Relaxed structures from a DFT study of interstitial H near the interface of amorphous Al2O3 on amorphous InGa3Zn2O8

They can include metastable forms and reference structures, such as a clean host or a free molecule. Learned potentials proposed many of the starting structures, and made any amorphous part.

A periodic cell (Al52Ga30HIn10O158Zn20, charge -1), relaxed in r2SCAN:
271
Lattice="11 0 0 0 11 0 0 0 25.3497" pbc="T T T"
Ga 8.375 3.898 0.24
O 7.908 9.381 0.226
O 0.31 9.914 0.296
In 2.52 3.9 0.446
Zn 7.63 0.341 0.726
Zn 3.622 0.663 0.697
O 5.642 7.185 0.74
Ga 9.62 9.085 0.938
Ga 5.546 5.221 0.966
Ga 3.441 7.348 1.019
O 3.693 5.474 1.135
O 8.969 5.471 1.111
O 5.808 3.168 1.218
In 10.998 6.184 1.224
O 1.522 7.724 1.184
O 8.975 2.818 1.633
O 3.017 2.289 1.674
Zn 10.919 2.878 1.724
O 3.329 10.069 1.711
O 0.375 1 1.78
Zn 1.479 9.689 1.92
O 6.305 0.316 2.137
O 9.029 10.541 2.164
O 0.808 4.475 2.309
O 9.895 7.777 2.311
Ga 6.023 2.04 2.623
Zn 8.321 6.382 2.742
O 6.006 5.475 2.794
O 3.937 7.806 2.785
O 7.275 7.979 3.085
Ga 10.344 0.356 3.192
Zn 8.648 3.576 3.346
Ga 5.634 7.261 3.302
Ga 2.836 2.009 3.46
Ga 3.873 9.826 3.457
In 7.333 10.003 3.472
O 0.419 9.805 3.612
O 4.663 2.488 3.887
Zn 4.806 4.529 3.938
O 1.036 6.746 3.871
Ga 10.748 8.049 3.944
O 7.26 2.313 3.976
O 2.851 0.322 4.066
Ga 1.299 4.838 4.065
O 9.992 1.795 4.322
O 8.697 5.209 4.255
O 5.467 9.811 4.354
Zn 2.869 7.155 4.46
O 1.749 2.953 4.55
O 3.132 5.192 4.689
O 8.644 10.588 5.035
O 5.154 7.196 5.12
O 3.081 8.948 5.083
Zn 1.684 10.319 5.16
Ga 8.31 1.444 5.3
Ga 5.536 2.368 5.602
O 5.9 4.208 5.623
O 9.958 7.885 5.553
O 0.52 4.71 5.793
Zn 10.656 2.955 5.86
Ga 4.883 8.912 5.998
In 7.792 5.015 6.167
O 6.718 1.125 6.297
O 8.714 2.989 6.393
Zn 4.782 5.858 6.391
In 2.44 3.855 6.513
Zn 10.755 6.317 6.617
O 4.032 2.419 6.711
In 8.853 9.218 6.695
O 0.606 10.304 6.684
O 6.72 8.933 6.896
O 4.594 10.513 7.039
O 1.418 7.06 7.311
O 0.919 2.505 7.432
O 9.153 5.78 7.473
O 6.28 5.97 7.635
Zn 1.458 0.64 7.727
O 3.624 5.094 7.738
Ga 0.891 8.734 7.704
Ga 6.399 10.713 7.686
O 4.187 8.047 7.813
H 9.383 1.28 8.098
O 10.153 8.588 8.308
Ga 4.402 1.881 8.424
O 8.203 10.335 8.424
In 8.012 2.375 8.487
Ga 3.815 9.794 8.613
Zn 2.856 6.725 8.677
O 6.107 1.281 8.79
In 6.114 7.783 8.775
O 3.065 0.735 8.875
Ga 5.385 4.813 8.93
O 2.005 9.459 8.936
Ga 0.287 2.752 9.193
O 7.087 4.067 9.193
Zn 8.709 5.254 9.262
O 5.525 9.789 9.518
O 4.424 3.29 9.623
O 9.658 3.419 9.626
Ga 9.406 0.005 9.714
O 0.157 0.87 9.686
O 1.559 3.957 9.826
O 7.764 7.318 9.921
Ga 9.48 7.973 9.878
O 4.843 6.293 9.969
Zn 1.813 0 10.324
O 9.989 6.314 10.491
Zn 6.275 0.332 10.581
O 8.167 1.107 10.6
O 2.063 6.907 10.588
Ga 3.035 3.354 10.804
O 9.799 9.532 10.919
In 0.681 5.394 11.172
O 2.974 9.826 11.306
O 2.413 1.745 11.484
In 9.153 2.66 11.673
Zn 7.913 6.345 11.726
Ga 4.469 6.345 11.771
Ga 2.199 8.283 11.832
O 3.554 4.659 12.037
O 5.288 1.056 12.092
O 0.012 3.536 12.105
O 8.201 4.493 12.179
O 6.111 6.915 12.402
Zn 3.617 0.218 12.484
O 10.268 1.083 12.812
Ga 1.038 1.586 12.761
Ga 9.875 9.159 12.773
O 3.504 7.479 12.94
O 8.522 7.889 12.941
O 0.642 8.359 12.96
O 0.683 5.665 13.291
Ga 6.185 1.888 13.421
O 1.932 0.084 13.492
Ga 6.763 8.264 13.522
O 8.027 2.14 13.653
O 5.985 3.697 13.712
Zn 4.094 4.126 13.768
O 6.593 10.057 13.782
Al 0.176 4.088 13.858
Al 7.834 4.109 13.852
O 1.396 2.804 14.047
Al 0.733 7.098 14.243
O 9.725 10.043 14.393
Ga 9.456 0.966 14.566
O 9.555 4.055 14.61
O 7.516 5.627 14.811
Al 3.764 7.527 14.77
O 4.219 5.73 15.002
O 5.546 1.381 15.142
O 5.79 7.638 15.082
O 3.394 9.321 15.082
Al 2.027 10.499 15.12
O 2.118 6.854 15.259
O 10.364 7.304 15.306
Al 6.508 10.863 15.316
O 3.331 3.456 15.529
Al 5.891 5.817 15.624
Al 8.812 6.511 15.724
Al 1.532 2.53 15.817
O 8.108 0.378 15.919
O 10.58 1.927 15.886
O 0.865 4.324 15.877
Al 2.562 5.173 15.853
Al 9.979 9.021 15.876
O 2.346 0.966 16.046
O 0.699 9.687 16.035
O 8.31 8.238 16.087
Al 4.841 2.725 16.174
Al 9.874 3.591 16.383
O 5.861 4.159 16.5
O 5.779 9.827 16.517
Al 6.632 8.238 16.735
Al 4.111 9.376 16.721
O 9.063 5.214 16.943
O 8.17 2.899 16.959
O 4.139 7.67 17.032
O 6.749 6.403 17.183
Al 7.39 4.453 17.366
Al 8.069 1.233 17.476
O 2.67 5.334 17.602
O 4.406 1.971 17.67
O 2.97 10.211 17.653
O 1.652 2.597 17.767
Al 1.205 9.646 17.77
Al 2.782 1.042 17.913
O 10.429 3.502 18.197
Al 2.965 7.003 18.154
O 1.504 7.981 18.231
O 10.307 9.148 18.157
O 6.64 0.643 18.334
Al 1.297 4.368 18.34
O 9.468 0.849 18.493
Al 0.034 1.834 18.531
O 6.953 8.573 18.462
O 1.008 0.246 18.581
O 0.228 5.764 18.599
Al 7.352 6.87 18.933
Al 9.57 5.092 18.955
Al 10.857 7.474 18.965
O 7.615 4.807 19.089
O 9.098 6.897 19.095
Al 5.24 1.585 19.217
Al 6.485 10.092 19.385
Al 9.565 10.282 19.363
O 3.499 0.961 19.675
O 4.836 9.376 19.667
O 3.562 6.822 19.787
O 6.071 2.938 20.135
O 1.992 4.268 20.07
O 6.067 6.469 20.094
O 0.584 1.928 20.247
O 8.066 10.105 20.237
Al 1.102 0.181 20.48
Al 6.255 4.727 20.53
O 5.818 0.491 20.627
O 2.213 9.764 20.597
O 9.891 4.724 20.678
O 0.295 7.525 20.689
Al 5.015 7.855 20.652
Al 3.89 10.499 20.683
Al 3.046 5.516 20.828
O 10.549 10.368 20.79
Al 1.417 3.053 21.252
O 4.475 4.624 21.392
Al 6.674 1.841 21.49
Al 0.145 5.852 21.542
Al 1.839 8.174 21.544
O 6.361 8.599 21.63
O 1.903 6.264 21.937
O 3.7 8.212 21.901
Al 7.718 9.589 21.902
O 8.358 2.36 21.97
O 7.292 4.899 22.039
Al 8.979 4.231 22.151
O 1.128 0.437 22.278
O 2.798 2.473 22.26
O 0.509 3.988 22.401
O 4.026 10.944 22.491
Al 10.741 10.207 22.604
Al 4.237 3.423 22.678
O 9.21 9.073 22.722
O 9.877 6.049 22.772
O 7.211 0.118 22.857
O 5.729 2.488 22.851
O 0.935 8.861 23.044
Al 2.598 0.848 23.059
O 5.097 6.392 23.436
Al 8.552 1.382 23.466
Al 6.673 5.776 23.463
Al 4.316 7.918 23.502
Al 5.484 10.809 23.539
Al 9.339 7.49 23.556
O 10.052 0.494 23.884
O 9.335 3.766 23.944
Al 0.102 3.97 24.08
O 7.673 7.124 24.055
O 5.487 9.151 24.165
O 4.118 3.504 24.437
O 2.983 8.03 24.647
O 2.175 0.576 24.711
Al 5.772 2.606 24.782
O 6.703 4.576 24.836
Al 1.157 8.409 24.788
O 5.173 0.884 24.892
O 7.607 1.925 24.872
O 0.993 5.176 24.983
O 10.371 7.722 24.98
O 0.564 2.609 25.108
Al 6.681 8.208 25.097
Al 0.472 0.767 25.262

A periodic cell (Al52Ga30HIn10O158Zn20, net moment 1 μB), relaxed in r2SCAN:
271
Lattice="11 0 0 0 11 0 0 0 25.3497" pbc="T T T"
Ga 8.366 3.894 0.224
O 7.867 9.375 0.223
O 0.284 9.896 0.28
In 2.517 3.897 0.436
Zn 7.569 0.33 0.718
Zn 3.603 0.671 0.683
O 5.604 7.198 0.727
Ga 9.586 9.082 0.924
Ga 5.547 5.239 0.954
Ga 3.442 7.339 1.006
O 5.795 3.189 1.21
O 3.687 5.463 1.165
O 8.948 5.451 1.155
In 10.981 6.183 1.25
O 1.515 7.718 1.195
O 8.986 2.805 1.601
O 2.99 2.284 1.681
Zn 10.933 2.856 1.689
O 3.295 10.09 1.724
O 0.365 0.975 1.755
Zn 1.442 9.693 1.9
O 8.983 10.544 2.136
O 6.28 0.351 2.187
O 0.782 4.454 2.324
O 9.86 7.788 2.323
Ga 6.042 2.095 2.627
O 6.011 5.514 2.79
Zn 8.289 6.392 2.754
O 3.925 7.809 2.791
O 7.258 7.989 3.116
Ga 10.293 0.366 3.151
Zn 8.712 3.659 3.265
Ga 5.618 7.284 3.349
Ga 2.827 2.003 3.464
Ga 3.846 9.848 3.45
In 7.286 10.007 3.476
O 0.375 9.817 3.598
O 4.649 2.536 3.868
O 7.288 2.456 3.949
Zn 4.745 4.577 3.861
O 0.941 6.712 3.869
Ga 10.696 8.06 3.963
O 2.856 0.33 4.125
Ga 1.256 4.807 4.077
O 10.015 1.847 4.264
O 8.746 5.229 4.286
Zn 2.784 7.13 4.335
O 5.415 9.751 4.395
O 1.747 2.936 4.581
O 3.095 5.204 4.664
O 8.665 10.67 4.932
O 2.946 8.905 5.049
Zn 1.594 10.337 5.128
Ga 8.322 1.512 5.211
O 5.157 7.215 5.179
O 5.901 4.303 5.544
Ga 5.512 2.481 5.57
O 10.031 7.989 5.644
Zn 10.74 2.878 5.846
O 0.523 4.693 5.827
Ga 4.615 8.846 5.984
O 6.654 1.138 6.098
In 7.829 4.952 6.172
Zn 4.833 5.841 6.425
O 8.798 2.843 6.497
In 2.45 3.867 6.527
Zn 10.745 6.318 6.603
O 4.056 2.441 6.723
In 9.135 9.574 6.705
O 0.548 10.293 6.691
O 4.548 10.44 7.001
O 7.1 9.158 7.217
O 0.98 2.445 7.436
Ga 6.328 10.812 7.38
O 9.182 5.698 7.481
O 1.343 7.046 7.466
O 3.639 5.097 7.749
O 6.332 5.965 7.696
Zn 1.531 0.572 7.76
H 6.569 3.534 7.8
O 4.227 8.041 7.796
Ga 0.862 8.738 7.767
O 8.855 0.255 8.09
Ga 4.464 1.925 8.435
In 8.043 2.229 8.498
O 10.127 8.84 8.479
O 6.136 1.146 8.716
Zn 2.887 6.708 8.712
Ga 3.878 9.784 8.687
In 6.193 7.816 8.782
O 3.169 0.742 8.892
O 2.036 9.548 8.879
Ga 5.422 4.836 8.983
Ga 0.381 2.739 9.197
Zn 8.805 5.169 9.272
O 7.139 4.032 9.399
O 9.664 3.235 9.519
O 5.499 9.687 9.65
O 0.258 0.881 9.712
O 4.496 3.29 9.664
O 1.618 3.957 9.824
Ga 9.596 10.95 9.796
Ga 9.526 7.921 9.944
O 4.843 6.317 9.974
O 7.806 7.308 9.979
Zn 1.921 0.053 10.358
O 10.104 6.246 10.373
Zn 6.304 0.237 10.572
O 8.218 1.03 10.564
O 2.118 6.935 10.627
Ga 3.082 3.342 10.827
O 9.806 9.493 10.998
In 0.768 5.396 11.205
O 3.009 9.809 11.303
O 2.455 1.744 11.508
In 9.167 2.614 11.675
Zn 7.847 6.316 11.744
Ga 4.433 6.378 11.775
Ga 2.204 8.305 11.893
O 3.534 4.676 12.042
O 5.323 1.033 12.055
O 0.011 3.539 12.068
O 8.23 4.478 12.151
O 6.085 6.911 12.413
Zn 3.681 0.171 12.516
O 10.292 1.054 12.808
Ga 1.067 1.544 12.775
Ga 9.867 9.126 12.855
O 3.501 7.489 12.981
O 8.517 7.851 12.964
O 0.642 8.346 12.995
O 0.682 5.658 13.306
Ga 6.196 1.873 13.399
O 1.973 0.051 13.485
Ga 6.756 8.251 13.537
O 8.041 2.12 13.618
O 6.001 3.686 13.665
Al 0.17 4.071 13.845
Zn 4.119 4.135 13.767
Al 7.843 4.099 13.832
O 6.59 10.047 13.771
O 1.384 2.787 14.036
Al 0.735 7.083 14.281
O 9.731 10.033 14.45
Ga 9.462 0.95 14.579
O 9.552 4.029 14.595
O 7.519 5.618 14.791
Al 3.772 7.521 14.818
O 4.225 5.718 15.007
O 5.538 1.372 15.113
O 5.793 7.627 15.091
O 3.416 9.322 15.09
Al 2.045 10.485 15.127
O 2.123 6.838 15.283
O 10.367 7.297 15.336
Al 6.503 10.855 15.308
O 3.33 3.444 15.512
Al 5.899 5.803 15.62
Al 8.806 6.506 15.723
Al 1.526 2.52 15.812
O 8.093 0.387 15.91
O 10.581 1.915 15.881
O 0.862 4.308 15.864
Al 2.564 5.152 15.853
O 2.349 0.961 16.039
Al 9.992 9.01 15.959
O 0.728 9.668 16.034
O 8.306 8.227 16.089
Al 4.837 2.71 16.163
Al 9.871 3.58 16.377
O 5.868 4.139 16.475
O 5.788 9.819 16.517
Al 6.637 8.227 16.738
Al 4.122 9.376 16.735
O 9.058 5.2 16.93
O 8.17 2.888 16.955
O 4.122 7.662 17.016
O 6.746 6.386 17.177
Al 7.387 4.439 17.361
Al 8.058 1.226 17.474
O 2.667 5.316 17.601
O 4.407 1.962 17.661
O 2.978 10.214 17.657
O 1.647 2.586 17.762
Al 1.226 9.642 17.765
Al 2.782 1.043 17.911
Al 2.953 6.989 18.146
O 10.28 9.138 18.095
O 10.425 3.49 18.19
O 1.495 7.977 18.232
O 6.633 0.633 18.332
Al 1.293 4.353 18.341
O 9.461 0.836 18.481
Al 0.026 1.822 18.526
O 6.944 8.557 18.464
O 0.999 0.233 18.575
O 0.224 5.751 18.587
Al 9.566 5.079 18.948
Al 7.347 6.853 18.931
Al 10.851 7.457 18.952
O 7.611 4.797 19.083
O 9.095 6.887 19.082
Al 5.235 1.577 19.212
Al 9.554 10.265 19.341
Al 6.477 10.081 19.383
O 3.495 0.96 19.67
O 4.825 9.369 19.655
O 3.554 6.811 19.777
O 6.063 2.928 20.132
O 1.983 4.258 20.068
O 6.057 6.456 20.089
O 0.573 1.916 20.242
O 8.06 10.096 20.229
Al 1.089 0.168 20.472
Al 6.244 4.716 20.525
O 5.81 0.479 20.625
Al 5.004 7.846 20.64
O 2.207 9.759 20.591
O 9.884 4.715 20.672
O 0.285 7.516 20.675
Al 3.884 10.495 20.675
Al 3.037 5.508 20.823
O 10.543 10.337 20.767
Al 1.402 3.045 21.247
O 4.465 4.614 21.392
Al 6.665 1.832 21.486
Al 0.136 5.846 21.534
Al 1.828 8.165 21.533
O 6.35 8.59 21.619
O 1.892 6.259 21.93
O 3.687 8.204 21.889
Al 7.706 9.58 21.893
O 8.346 2.353 21.974
O 7.282 4.89 22.032
Al 8.97 4.223 22.145
O 1.105 0.419 22.272
O 2.779 2.461 22.258
O 0.501 3.987 22.399
O 4.012 10.942 22.485
Al 10.725 10.187 22.589
Al 4.221 3.408 22.67
O 9.196 9.065 22.719
O 5.713 2.471 22.849
O 9.868 6.045 22.765
O 7.199 0.108 22.855
Al 2.577 0.833 23.048
O 0.915 8.84 23.038
Al 6.66 5.773 23.447
O 5.084 6.39 23.44
Al 8.535 1.366 23.464
Al 4.294 7.912 23.49
Al 5.469 10.81 23.531
Al 9.327 7.481 23.552
O 10.037 0.482 23.877
O 9.329 3.773 23.943
Al 0.095 3.971 24.077
O 7.659 7.118 24.05
O 5.459 9.15 24.15
O 4.107 3.496 24.433
O 2.963 8.016 24.643
O 2.163 0.554 24.702
Al 5.762 2.604 24.774
O 6.697 4.583 24.829
Al 1.136 8.39 24.783
O 5.177 0.872 24.907
O 7.589 1.923 24.869
O 0.975 5.171 25.004
O 10.346 7.703 24.991
O 0.568 2.598 25.087
Al 6.652 8.203 25.072
Al 0.453 0.751 25.233

A periodic cell (Al52Ga30HIn10O158Zn20, charge +1), relaxed in r2SCAN:
271
Lattice="11 0 0 0 11 0 0 0 25.3497" pbc="T T T"
Ga 8.392 3.833 0.177
O 7.878 9.356 0.236
O 0.318 9.878 0.274
In 2.563 3.893 0.408
Zn 7.572 0.321 0.678
Zn 3.635 0.661 0.689
O 5.663 7.174 0.768
Ga 9.616 9.068 0.894
Ga 5.587 5.219 0.969
Ga 3.463 7.316 1.026
O 8.967 5.398 1.097
O 5.83 3.183 1.22
O 3.725 5.444 1.176
In 10.984 6.163 1.19
O 1.535 7.69 1.197
O 9.073 2.724 1.515
Zn 0.021 2.859 1.634
O 0.438 0.973 1.732
O 3.034 2.296 1.688
O 3.336 10.09 1.755
Zn 1.492 9.658 1.881
O 9.029 10.522 2.115
O 6.324 0.371 2.18
O 0.79 4.48 2.322
O 9.885 7.759 2.292
Ga 6.063 2.102 2.647
Zn 8.305 6.356 2.668
O 6.035 5.486 2.831
O 3.95 7.787 2.814
Ga 10.352 0.351 3.09
Zn 8.823 3.537 3.178
O 7.308 7.934 3.166
Ga 5.645 7.269 3.366
In 7.323 9.97 3.397
Ga 2.839 2.01 3.463
Ga 3.878 9.855 3.483
O 0.416 9.807 3.578
O 4.673 2.549 3.913
Zn 4.758 4.573 3.891
O 0.994 6.756 3.947
Ga 10.71 8.067 3.924
O 7.322 2.47 3.964
Ga 1.248 4.857 4.065
O 8.902 5.152 4.129
O 2.895 0.354 4.152
O 10.01 1.789 4.227
Zn 2.841 7.162 4.414
O 5.477 9.758 4.372
O 1.732 2.95 4.566
O 3.116 5.202 4.713
O 8.6 10.63 4.936
O 3.039 8.943 5.093
Zn 1.631 10.316 5.118
Ga 8.313 1.457 5.205
O 5.196 7.22 5.215
Ga 5.513 2.471 5.617
O 5.984 4.296 5.649
O 9.982 7.996 5.588
Zn 10.833 2.794 5.739
O 0.473 4.695 5.801
In 8.005 4.786 5.943
Ga 4.779 8.915 6.012
O 6.689 1.205 6.223
Zn 4.862 5.828 6.426
O 8.877 2.8 6.461
In 2.398 3.912 6.506
Zn 10.687 6.335 6.527
In 8.92 9.437 6.642
O 0.502 10.389 6.627
O 4.082 2.609 6.798
O 4.586 10.545 6.992
O 6.891 9.07 7.125
O 1.004 2.469 7.415
O 9.035 5.795 7.361
O 1.177 7.161 7.444
Ga 6.365 10.834 7.573
Zn 1.546 0.596 7.709
O 3.392 5.298 7.723
Ga 0.728 8.865 7.702
O 4.194 8.117 7.831
O 6.052 5.864 7.979
O 8.559 0.134 8.064
In 8.084 2.209 8.433
H 6.874 4.717 8.431
Ga 4.433 1.992 8.486
O 10.006 8.963 8.486
Ga 3.855 9.875 8.625
Zn 2.657 7.002 8.731
O 6.114 1.321 8.777
O 2.002 9.576 8.801
O 3.143 0.788 8.898
In 6.088 7.83 8.876
O 7.303 4.043 9.039
Ga 4.738 5.061 9.029
Ga 0.415 2.703 9.188
Zn 8.987 5.094 9.158
O 9.708 3.204 9.492
O 5.563 9.854 9.522
O 0.207 0.822 9.595
O 4.402 3.386 9.716
Ga 9.547 10.871 9.716
O 1.592 3.957 9.856
O 7.729 7.415 10.026
Ga 9.466 7.946 9.951
O 4.569 6.527 10.109
Zn 1.859 0.015 10.328
O 10.037 6.251 10.304
O 8.25 1.034 10.524
Zn 6.326 0.343 10.595
O 1.871 7.035 10.605
Ga 2.986 3.329 10.932
O 9.809 9.487 11.008
In 0.68 5.413 11.221
O 2.994 9.788 11.252
O 2.39 1.692 11.494
In 9.182 2.59 11.681
Zn 7.833 6.295 11.715
Ga 4.411 6.387 11.928
Ga 2.148 8.322 11.911
O 5.295 1.053 12.067
O 10.986 3.563 12.079
O 8.206 4.455 12.121
O 3.496 4.678 12.098
O 6.087 6.885 12.45
Zn 3.684 0.119 12.495
O 10.29 1.028 12.811
Ga 1.067 1.468 12.824
Ga 9.852 9.123 12.872
O 3.441 7.519 13.024
O 8.515 7.833 12.956
O 0.62 8.359 13.037
O 0.665 5.664 13.318
Ga 6.19 1.866 13.422
O 1.994 10.989 13.49
O 8.037 2.099 13.602
Ga 6.773 8.235 13.568
O 6 3.68 13.662
Zn 4.12 4.098 13.803
Al 7.844 4.098 13.818
O 6.578 10.036 13.776
Al 0.178 4.064 13.867
O 1.397 2.763 14.02
Al 0.726 7.082 14.307
O 9.718 10.024 14.467
Ga 9.446 0.936 14.59
O 9.542 4.01 14.587
O 7.518 5.61 14.788
Al 3.758 7.522 14.876
O 4.22 5.713 15.002
O 5.531 1.36 15.125
O 5.793 7.617 15.105
O 3.432 9.321 15.119
Al 2.055 10.462 15.15
O 2.112 6.829 15.311
Al 6.495 10.839 15.319
O 10.36 7.285 15.361
O 3.328 3.429 15.524
Al 5.898 5.791 15.622
Al 8.798 6.494 15.735
Al 1.523 2.506 15.809
O 0.86 4.295 15.822
O 8.082 0.381 15.914
O 10.578 1.905 15.867
Al 2.555 5.139 15.854
O 2.346 0.95 16.038
Al 9.989 8.999 15.98
O 0.73 9.651 16.04
O 8.297 8.219 16.086
Al 4.833 2.696 16.182
Al 9.853 3.56 16.375
O 5.863 4.128 16.477
O 5.794 9.805 16.535
Al 6.64 8.213 16.75
Al 4.13 9.37 16.768
O 9.055 5.181 16.931
O 8.162 2.873 16.956
O 4.109 7.646 17.008
O 6.75 6.37 17.18
Al 7.382 4.425 17.366
Al 8.052 1.213 17.483
O 2.664 5.296 17.599
O 4.399 1.945 17.673
O 2.97 10.205 17.667
O 1.643 2.577 17.757
Al 1.221 9.627 17.773
Al 2.774 1.032 17.918
Al 2.946 6.969 18.147
O 10.278 9.126 18.093
O 10.423 3.474 18.183
O 1.493 7.962 18.239
O 6.63 0.619 18.338
Al 1.305 4.335 18.358
O 9.462 0.825 18.481
Al 0.023 1.811 18.533
O 6.951 8.537 18.474
O 0.997 0.222 18.575
O 0.234 5.73 18.595
Al 9.572 5.058 18.945
Al 7.355 6.834 18.939
Al 10.855 7.437 18.958
O 7.614 4.779 19.087
O 9.102 6.867 19.078
Al 5.231 1.559 19.22
Al 9.562 10.257 19.343
Al 6.484 10.065 19.389
O 4.828 9.352 19.643
O 3.488 0.945 19.681
O 3.566 6.796 19.77
O 6.063 2.909 20.133
O 2.017 4.236 20.064
O 6.067 6.44 20.097
O 0.586 1.904 20.244
O 8.07 10.087 20.23
Al 1.105 0.155 20.472
Al 6.253 4.697 20.525
O 5.809 0.457 20.627
Al 5.014 7.832 20.634
O 2.216 9.739 20.591
O 9.896 4.694 20.668
O 0.287 7.497 20.681
Al 3.894 10.475 20.677
Al 3.057 5.495 20.824
O 10.557 10.326 20.766
Al 1.439 3.022 21.239
O 4.484 4.607 21.402
Al 6.676 1.807 21.478
Al 0.155 5.818 21.533
Al 1.84 8.144 21.527
O 6.357 8.586 21.613
O 8.359 2.33 21.945
O 1.91 6.249 21.924
O 3.703 8.182 21.888
Al 7.722 9.566 21.892
O 7.294 4.87 22.03
Al 8.975 4.191 22.123
O 1.123 0.404 22.275
O 2.807 2.435 22.257
O 0.55 3.985 22.376
O 4.033 10.914 22.489
Al 10.743 10.167 22.583
Al 4.245 3.385 22.662
O 9.214 9.045 22.715
O 5.732 2.446 22.845
O 9.892 6.008 22.774
O 7.222 0.093 22.855
Al 2.603 0.808 23.044
O 0.939 8.824 23.035
Al 8.568 1.364 23.445
Al 6.678 5.753 23.446
O 5.107 6.385 23.475
Al 9.347 7.456 23.534
Al 4.312 7.904 23.49
Al 5.493 10.794 23.531
O 10.059 0.466 23.877
O 9.367 3.706 23.903
Al 0.13 3.95 24.044
O 7.683 7.098 24.044
O 5.481 9.134 24.159
O 4.139 3.479 24.426
O 2.205 0.524 24.703
O 2.994 8.005 24.66
O 7.607 1.922 24.846
Al 5.787 2.595 24.766
O 6.718 4.553 24.818
Al 1.169 8.376 24.774
O 5.213 0.857 24.915
O 1.006 5.148 24.983
O 10.37 7.689 24.973
O 0.631 2.581 25.05
Al 6.672 8.176 25.067
Al 0.491 0.731 25.209
